Relaxed surfaces of Hf3C12Zr6Al6Bi2Na (R-3m)

Miller indices refer to the conventional cell with roughly a = 3.4 Å, c = 128.2 Å. A slab's termination, or an adsorbate's site, needn't be the most stable one. Unless it was free, the lattice is the bulk crystal's, which may come from another functional.

A (0001) slab (12 Al, 4 Bi, 24 C, 6 Hf, 2 Na and 12 Zr atoms), relaxed in r2SCAN:
60
Lattice="3.3609 0 0 0 5.8212 0 0 0 57.7004" pbc="T T F"
Na 0 0.03 7.354
Bi 1.68 0.97 10.08
Bi 0 3.871 10.059
Zr 0 1.944 12.58
Zr 1.68 4.85 12.575
C 0 0.003 13.759
C 1.68 2.911 13.759
Hf 1.68 0.968 15.145
Hf 0 3.884 15.139
C 0 1.938 16.462
C 1.68 4.854 16.466
Zr 1.68 2.916 17.714
Zr 0 5.816 17.738
C 1.68 0.966 19.349
C 0 3.883 19.251
Al 0 1.978 19.975
Al 1.68 4.81 19.992
Al 1.68 0.967 21.852
C 0 1.938 21.982
C 1.68 4.849 21.991
Al 0 3.878 22.115
Al 0 1.901 23.98
Al 1.68 4.889 23.996
C 0 3.877 24.626
C 1.68 0.972 24.724
Zr 1.68 2.907 26.237
Zr 0 0.008 26.258
C 0 1.943 27.505
C 1.68 4.849 27.509
Hf 1.68 0.97 28.85
Hf 0 3.881 28.85
C 1.68 2.913 30.192
C 0 5.818 30.195
Zr 0 1.932 31.443
Zr 1.68 4.854 31.464
C 1.68 0.968 32.977
C 0 3.885 33.074
Al 0 0.039 33.721
Al 1.68 2.873 33.704
Al 0 3.884 35.586
C 0 0.002 35.718
C 1.68 2.913 35.71
Al 1.68 0.973 35.848
Al 1.68 2.951 37.708
Al 0 5.783 37.725
C 1.68 0.974 38.352
C 0 3.878 38.449
Zr 0 1.946 39.963
Zr 1.68 4.845 39.987
C 0 0.002 41.238
C 1.68 2.908 41.234
Hf 1.68 0.973 42.555
Hf 0 3.877 42.561
C 0 1.938 43.942
C 1.68 4.851 43.941
Zr 1.68 2.911 45.126
Zr 0 5.818 45.121
Bi 1.68 0.971 47.621
Bi 0 3.891 47.642
Na 0 1.911 50.346

A (10-11) slab (24 Al, 8 Bi, 48 C, 12 Hf, 4 Na and 24 Zr atoms), relaxed in r2SCAN with the first 73 atoms held:
120
Lattice="3.3609 0 0 -1.6804 42.7114 0 0 0 31.2683" pbc="T T F"
Zr 0 16.347 11.87
C 0 12.472 11.958
C 0 1.431 12.209
Zr 1.68 40.197 12.298
Zr 1.68 31.677 12.492
C 1.68 27.709 12.582
Na 1.68 21.455 12.724
C 1.68 15.201 12.866
Zr 1.68 11.232 12.957
Zr 1.68 2.713 13.15
C 0 41.479 13.24
Al 0 37.962 13.32
Al 0 33.955 13.411
C 0 35.959 13.365
C 0 30.438 13.491
Zr 0 26.563 13.579
Bi 0 18.873 13.753
Hf 0 13.836 13.868
Al 0 6.999 14.023
C 0 9.682 13.962
C 0 4.304 14.084
Hf 0 0.132 14.179
Al 1.68 35.977 14.335
C 1.68 38.672 14.274
C 1.68 33.294 14.396
Hf 1.68 29.14 14.491
Bi 1.68 24.103 14.605
Zr 1.68 16.413 14.78
Al 1.68 9.021 14.948
C 1.68 12.538 14.868
Al 1.68 5.014 15.039
C 1.68 7.017 14.993
C 1.68 1.497 15.119
Zr 0 40.263 15.208
Zr 0 31.744 15.402
C 0 27.775 15.492
Na 0 21.521 15.634
C 0 15.267 15.776
Zr 0 11.298 15.866
Zr 0 2.779 16.06
C 1.68 41.545 16.15
Al 1.68 38.028 16.23
Al 1.68 34.021 16.321
C 1.68 36.025 16.275
C 1.68 30.504 16.4
Zr 1.68 26.629 16.489
Bi 1.68 18.939 16.663
Hf 1.68 13.902 16.778
Al 1.68 7.065 16.933
C 1.68 9.748 16.872
C 1.68 4.37 16.994
Hf 1.68 0.198 17.089
Al 0 36.043 17.245
C 0 38.738 17.184
C 0 33.36 17.306
Hf 0 29.206 17.4
Bi 0 24.169 17.515
Zr 0 16.479 17.69
C 0 12.604 17.778
Al 0 5.08 17.949
C 0 7.083 17.903
Al 0 9.087 17.858
C 0 1.563 18.029
Zr 1.68 40.329 18.118
Zr 1.68 31.81 18.312
C 1.68 27.841 18.402
Na 1.68 21.587 18.544
C 1.68 15.333 18.686
Zr 1.68 11.365 18.776
Zr 1.68 2.845 18.97
C 0 41.611 19.059
C 0 30.57 19.31
Zr 0 26.695 19.398
Bi 0 18.149 7.399
C 0 35.826 7.569
Al 0 37.764 7.73
Al 0 33.896 7.815
Al 1.68 35.843 8.492
C 1.68 38.578 8.462
C 1.68 33.122 8.584
Zr 1.68 16.074 8.987
Na 0 21.374 9.424
Zr 0 40.123 9.54
Zr 0 31.62 9.732
C 0 15.014 9.968
Al 1.68 37.883 10.4
C 1.68 41.42 10.353
Bi 1.68 18.716 10.476
Al 1.68 33.898 10.49
C 1.68 35.892 10.477
C 1.68 30.357 10.603
Hf 1.68 13.779 11.127
C 0 38.638 11.325
Hf 1.68 0.038 11.415
Bi 0 23.97 11.415
C 0 33.19 11.45
Al 0 35.912 11.43
Hf 0 29.092 11.709
Hf 0 13.939 19.557
Al 0 7.136 19.838
C 0 9.846 19.819
Hf 0 0.293 19.854
C 0 4.402 19.943
Hf 1.68 29.27 20.116
C 1.68 12.683 20.665
C 1.68 7.149 20.791
Al 1.68 9.142 20.78
C 1.68 1.622 20.915
Al 1.68 5.159 20.867
Bi 1.68 24.365 21.027
C 0 28.06 21.328
Zr 0 11.418 21.535
Zr 0 2.919 21.727
Zr 1.68 27.019 22.218
C 1.68 9.919 22.685
C 1.68 4.463 22.806
Al 1.68 7.197 22.776
Al 0 5.277 23.538
Al 0 9.144 23.453
C 0 7.214 23.7

A (0001) slab (6 Al, 2 Bi, 12 C, 3 Hf, 1 Na and 6 Zr atoms), relaxed in r2SCAN with the first 25 atoms held:
30
Lattice="3.3609 0 0 -1.6804 2.9106 0 0 0 55.0962" pbc="T T F"
Zr 0 1.94 12.587
C 0 0 13.756
Hf 1.68 0.97 15.143
C 0 1.94 16.463
Zr 0 0 17.725
C 1.68 0.97 19.298
Al 0 1.94 19.981
Al 1.68 0.97 21.982
C 0 1.94 21.986
Al 0 1.94 23.989
C 1.68 0.97 24.677
Zr 0 0 26.247
C 0 1.94 27.507
Hf 1.68 0.97 28.85
C 0 0 30.193
Zr 0 1.94 31.454
C 1.68 0.97 33.023
Al 0 0 33.711
C 0 0 35.715
Al 1.68 0.97 35.718
Al 0 0 37.72
C 1.68 0.97 38.402
Zr 0 1.94 39.975
C 0 0 41.237
Hf 1.68 0.97 42.557
Na 0 0 7.127
Bi 1.68 0.97 10.046
C 0 1.94 43.94
Zr 0 0 45.126
Bi 1.68 0.97 47.66

A (10-14) slab (24 Al, 8 Bi, 48 C, 12 Hf, 4 Na and 24 Zr atoms), relaxed in r2SCAN with the first 72 atoms held:
120
Lattice="3.3609 0 0 0 42.8764 0 0 0 30.5458" pbc="T T F"
C 1.68 1.425 11.77
C 0 33.363 11.789
Zr 0 11.255 11.85
Bi 1.68 18.932 12.127
Zr 1.68 40.372 12.127
Hf 0 29.226 12.166
Zr 0 2.768 12.622
Hf 1.68 13.914 12.583
Bi 0 24.207 12.622
Zr 1.68 31.885 12.898
C 1.68 9.776 12.959
C 0 41.714 12.979
Al 1.68 7.103 13.202
Zr 0 16.547 13.318
C 1.68 27.932 13.257
Al 0 38.211 13.297
C 1.68 4.42 13.446
C 0 36.216 13.479
C 0 12.687 13.669
Al 0 34.219 13.66
Hf 1.68 0.263 13.824
Na 1.68 21.702 13.824
Al 0 9.184 13.987
C 0 30.716 13.978
C 0 7.187 14.168
C 1.68 38.984 14.201
Al 0 5.192 14.35
Zr 0 26.856 14.329
C 1.68 15.471 14.39
Al 1.68 36.3 14.445
C 0 1.689 14.668
Zr 1.68 11.518 14.749
C 1.68 33.627 14.688
Bi 0 19.196 15.025
Zr 0 40.635 15.025
Hf 1.68 29.489 15.064
Zr 1.68 3.032 15.52
Hf 0 14.178 15.482
Bi 1.68 24.471 15.52
Zr 0 32.148 15.797
C 0 10.04 15.858
C 1.68 41.978 15.878
Al 0 7.367 16.101
Zr 1.68 16.811 16.216
C 0 28.195 16.156
Al 1.68 38.475 16.196
C 0 4.683 16.344
C 1.68 36.479 16.377
C 1.68 12.951 16.567
Al 1.68 34.483 16.559
Hf 0 0.527 16.722
Na 0 21.965 16.722
Al 1.68 9.448 16.886
C 1.68 30.979 16.877
C 1.68 7.451 17.067
C 0 39.247 17.1
Al 1.68 5.456 17.248
Zr 1.68 27.119 17.228
C 0 15.735 17.288
Al 0 36.563 17.344
C 1.68 1.952 17.567
Zr 0 11.782 17.648
C 0 33.89 17.587
Bi 1.68 19.459 17.924
Zr 1.68 40.898 17.924
Hf 0 29.752 17.963
Zr 0 3.295 18.419
Hf 1.68 14.441 18.38
Bi 0 24.734 18.419
Zr 1.68 32.412 18.695
C 1.68 10.303 18.756
C 0 42.241 18.776
Zr 0 15.772 7.63
C 0 35.702 7.705
Al 0 37.645 7.735
Al 0 33.798 8.083
C 1.68 38.505 8.41
C 1.68 14.804 8.596
Bi 0 18.518 8.561
Al 1.68 35.777 8.627
C 1.68 33.084 8.908
Zr 0 40.115 9.38
Hf 0 13.68 9.887
Zr 0 31.677 10.142
C 1.68 41.463 10.105
Zr 1.68 16.354 10.41
Al 1.68 37.94 10.393
Na 0 21.274 10.539
C 1.68 35.963 10.603
C 1.68 12.407 10.782
Al 1.68 33.98 10.765
C 1.68 30.427 11.061
Hf 0 42.86 11.073
C 0 38.759 11.262
C 0 15.2 11.499
Al 0 36.029 11.555
Al 1.68 7.637 18.991
C 1.68 28.467 19.047
C 1.68 4.908 19.284
Hf 1.68 0.807 19.473
C 0 13.24 19.485
Al 0 9.686 19.781
C 0 31.26 19.764
C 0 7.703 19.943
Na 1.68 22.393 20.007
Zr 0 27.313 20.136
Al 0 5.727 20.153
C 0 2.203 20.441
Zr 1.68 11.989 20.404
Hf 1.68 29.987 20.659
Zr 1.68 3.551 21.165
C 0 10.583 21.638
Al 0 7.89 21.919
Bi 1.68 25.149 21.984
C 0 28.863 21.95
C 0 5.162 22.136
Al 1.68 9.869 22.463
Al 1.68 6.022 22.811
C 1.68 7.965 22.841
Zr 1.68 27.894 22.916

A (1 0 -1 10) slab (24 Al, 8 Bi, 48 C, 12 Hf, 4 Na and 24 Zr atoms), relaxed in r2SCAN with the first 54 atoms held:
120
Lattice="3.3609 0 0 0 43.7887 0 0 0 28.9295" pbc="T T F"
Bi 0 18.28 11.73
Al 0 8.219 12.027
C 1.68 30.205 12.006
C 1.68 3.425 12.121
C 0 33.184 12.324
C 0 41.619 12.397
C 0 6.264 12.471
Zr 1.68 10.634 12.473
Hf 0 13.366 12.847
Al 0 4.31 12.915
Zr 1.68 26.425 12.865
Na 0 21.249 13.046
Hf 1.68 43.144 13.046
Zr 1.68 16.074 13.227
Hf 0 29.133 13.244
Al 0 38.189 13.177
Zr 1.68 31.865 13.618
C 0 36.235 13.62
C 0 0.88 13.694
C 0 9.315 13.767
C 1.68 39.074 13.97
C 1.68 12.294 14.085
Al 0 34.28 14.065
Zr 1.68 2.324 14.361
Al 0 6.697 14.362
C 0 15.149 14.432
Bi 0 24.219 14.361
C 1.68 27.995 14.498
Bi 1.68 18.925 14.569
Al 1.68 36.446 14.567
Zr 0 40.82 14.569
C 0 30.85 14.844
Al 1.68 8.864 14.865
C 0 4.07 14.959
C 1.68 33.829 15.162
C 1.68 42.264 15.235
C 1.68 6.909 15.309
Zr 0 11.278 15.311
Hf 1.68 14.011 15.685
Zr 0 27.07 15.703
Al 1.68 4.955 15.753
Hf 0 0 15.884
Na 1.68 21.894 15.884
Al 1.68 38.834 16.015
Zr 0 16.718 16.065
Hf 1.68 29.777 16.083
C 1.68 1.525 16.532
Zr 0 32.51 16.457
C 1.68 36.88 16.459
C 1.68 9.96 16.606
C 0 39.719 16.809
C 0 12.939 16.924
Al 1.68 34.925 16.903
Bi 1.68 24.864 17.199
Zr 1.68 14.579 7.688
Al 0 36.89 7.772
C 0 34.978 7.964
Zr 1.68 30.656 8.186
Al 0 33.017 8.16
Bi 1.68 17.421 8.263
C 1.68 37.876 8.329
C 0 13.756 8.766
Al 1.68 35.08 8.878
Zr 0 39.548 9.08
C 0 29.603 9.232
C 1.68 32.487 9.477
C 1.68 40.988 9.635
Na 1.68 20.445 9.848
Hf 1.68 12.788 10.207
Zr 0 15.513 10.364
Al 1.68 37.509 10.36
Hf 0 42.533 10.371
Hf 1.68 28.547 10.565
Zr 0 31.296 10.825
C 1.68 35.57 10.802
C 1.68 0.226 10.889
C 0 38.486 11.107
C 1.68 8.463 11.229
Al 1.68 33.625 11.21
C 0 11.736 11.28
Bi 1.68 23.501 11.283
Zr 0 1.765 11.603
Al 1.68 6.472 11.56
C 1.68 14.519 11.591
C 0 27.409 11.698
Al 0 35.692 11.761
Zr 1.68 40.168 11.809
Zr 0 2.976 17.121
Al 1.68 7.452 17.169
C 1.68 15.735 17.232
C 0 28.625 17.338
Zr 1.68 41.379 17.326
Al 0 36.671 17.37
Bi 0 19.643 17.646
C 1.68 31.408 17.65
Al 0 9.519 17.72
C 0 34.681 17.7
C 1.68 4.657 17.823
C 0 42.917 18.04
C 0 7.574 18.128
Zr 1.68 11.847 18.105
Hf 0 14.597 18.365
Hf 1.68 0.611 18.558
Al 0 5.635 18.57
Zr 1.68 27.63 18.566
Hf 0 30.356 18.722
Na 0 22.699 19.081
C 0 2.156 19.294
C 0 10.657 19.453
C 1.68 13.541 19.698
Zr 1.68 3.596 19.849
Al 0 8.063 20.052
C 1.68 29.388 20.163
C 0 5.268 20.6
Zr 0 12.487 20.743
Bi 0 25.723 20.667
Al 1.68 10.127 20.769
C 1.68 8.166 20.966
Al 1.68 6.254 21.158
Zr 0 28.565 21.242

A (10-17) slab (24 Al, 8 Bi, 48 C, 12 Hf, 4 Na and 24 Zr atoms), relaxed in r2SCAN with the first 80 atoms held:
120
Lattice="3.3609 0 0 -1.6804 43.2371 0 0 0 31.1633" pbc="T T F"
Zr 1.68 16.213 11.847
C 0 9.434 11.943
Zr 1.68 40.361 11.936
Na 0 21.39 12.006
Zr 1.68 2.419 12.077
C 0 33.346 12.07
Al 0 6.783 12.365
C 1.68 12.386 12.456
Hf 0 29.243 12.722
C 0 41.758 12.696
C 0 4.121 12.788
Al 1.68 8.912 13.009
C 0 15.212 12.989
Al 0 38.284 13.249
C 1.68 6.932 13.324
Zr 1.68 31.945 13.275
Hf 0 0 13.444
Bi 1.68 18.97 13.374
Bi 0 24.267 13.514
Al 1.68 4.953 13.638
Zr 0 11.292 13.612
C 0 36.306 13.564
C 1.68 28.025 13.898
Al 0 34.326 13.879
C 1.68 39.116 14.099
C 1.68 1.479 14.191
Hf 1.68 13.994 14.165
C 0 30.852 14.431
Al 1.68 36.454 14.522
Zr 0 16.67 14.722
C 1.68 9.891 14.818
Zr 0 40.818 14.811
Na 1.68 21.847 14.881
C 1.68 33.803 14.944
Zr 0 2.876 14.951
Zr 0 27.024 15.04
Al 1.68 7.24 15.239
C 0 12.843 15.331
Hf 1.68 29.7 15.597
C 1.68 42.215 15.571
C 1.68 4.579 15.663
Al 0 9.369 15.883
C 1.68 15.669 15.863
Zr 0 32.403 16.149
Al 1.68 38.741 16.123
C 0 7.389 16.198
Bi 0 19.428 16.248
Hf 1.68 0.457 16.318
Bi 1.68 24.724 16.388
C 1.68 36.763 16.438
Al 0 5.41 16.513
Zr 1.68 11.749 16.487
C 0 28.483 16.773
Al 1.68 34.783 16.753
Hf 0 14.451 17.04
C 0 39.573 16.974
C 0 1.936 17.065
C 1.68 31.309 17.306
Al 0 36.911 17.397
Zr 1.68 17.128 17.596
C 0 10.348 17.692
Zr 1.68 41.276 17.685
Zr 1.68 3.333 17.825
Na 0 22.304 17.755
C 0 34.261 17.818
Zr 1.68 27.481 17.914
Al 0 7.697 18.114
C 1.68 13.3 18.205
C 0 42.673 18.445
C 0 5.036 18.537
Hf 0 30.157 18.471
C 0 16.126 18.738
Al 1.68 9.826 18.758
Zr 1.68 32.86 19.024
C 1.68 7.846 19.072
Bi 1.68 19.885 19.123
Hf 0 0.914 19.193
Bi 0 25.181 19.263
Al 1.68 5.867 19.387
Zr 0 12.206 19.361
Al 0 37.344 7.733
C 0 35.405 7.837
Al 0 33.531 8.344
C 1.68 38.242 8.353
Al 1.68 35.551 8.751
Zr 0 15.49 9.099
C 1.68 32.869 9.214
Zr 0 39.919 9.213
C 1.68 41.307 9.843
Bi 0 18.282 9.92
C 1.68 14.603 10.123
Al 1.68 37.818 10.372
Zr 0 31.552 10.537
C 1.68 35.86 10.712
Hf 0 42.774 10.717
Al 1.68 33.892 11.003
C 0 38.695 11.181
C 0 1.011 11.309
Hf 0 13.527 11.485
C 1.68 30.367 11.54
Al 0 35.986 11.658
C 1.68 28.948 19.638
Hf 1.68 14.892 19.763
C 1.68 2.374 19.944
C 0 31.782 20.167
Zr 0 3.823 20.566
C 1.68 10.87 20.598
Zr 0 27.867 20.801
Al 1.68 8.276 21.004
C 0 13.752 21.041
Na 1.68 22.949 21.003
Hf 1.68 30.571 21.145
C 1.68 5.396 21.402
C 0 8.293 21.931
Al 0 10.271 21.867
Al 0 6.379 22.002
Zr 1.68 12.626 22.017
C 0 29.536 22.509
Bi 1.68 25.828 22.79
Zr 1.68 28.63 23.533
